Relaxed crystal structures

CuAu (Imma), relaxed in PBE:
{"group": "Imma", "cell": {"a": 3.692, "b": 4.012, "c": 40.574}, "sites": [["Cu", "4e", 0, 0.25, 0.0249], ["Cu", "4e", 0, 0.25, 0.1247], ["Cu", "4e", 0, 0.25, 0.2265], ["Cu", "4e", 0, 0.25, 0.8251], ["Cu", "4e", 0, 0.25, 0.925], ["Au", "4e", 0, 0.25, 0.3255], ["Au", "4e", 0, 0.25, 0.4253], ["Au", "4e", 0, 0.25, 0.5249], ["Au", "4e", 0, 0.25, 0.6246], ["Au", "4e", 0, 0.25, 0.7238]]}
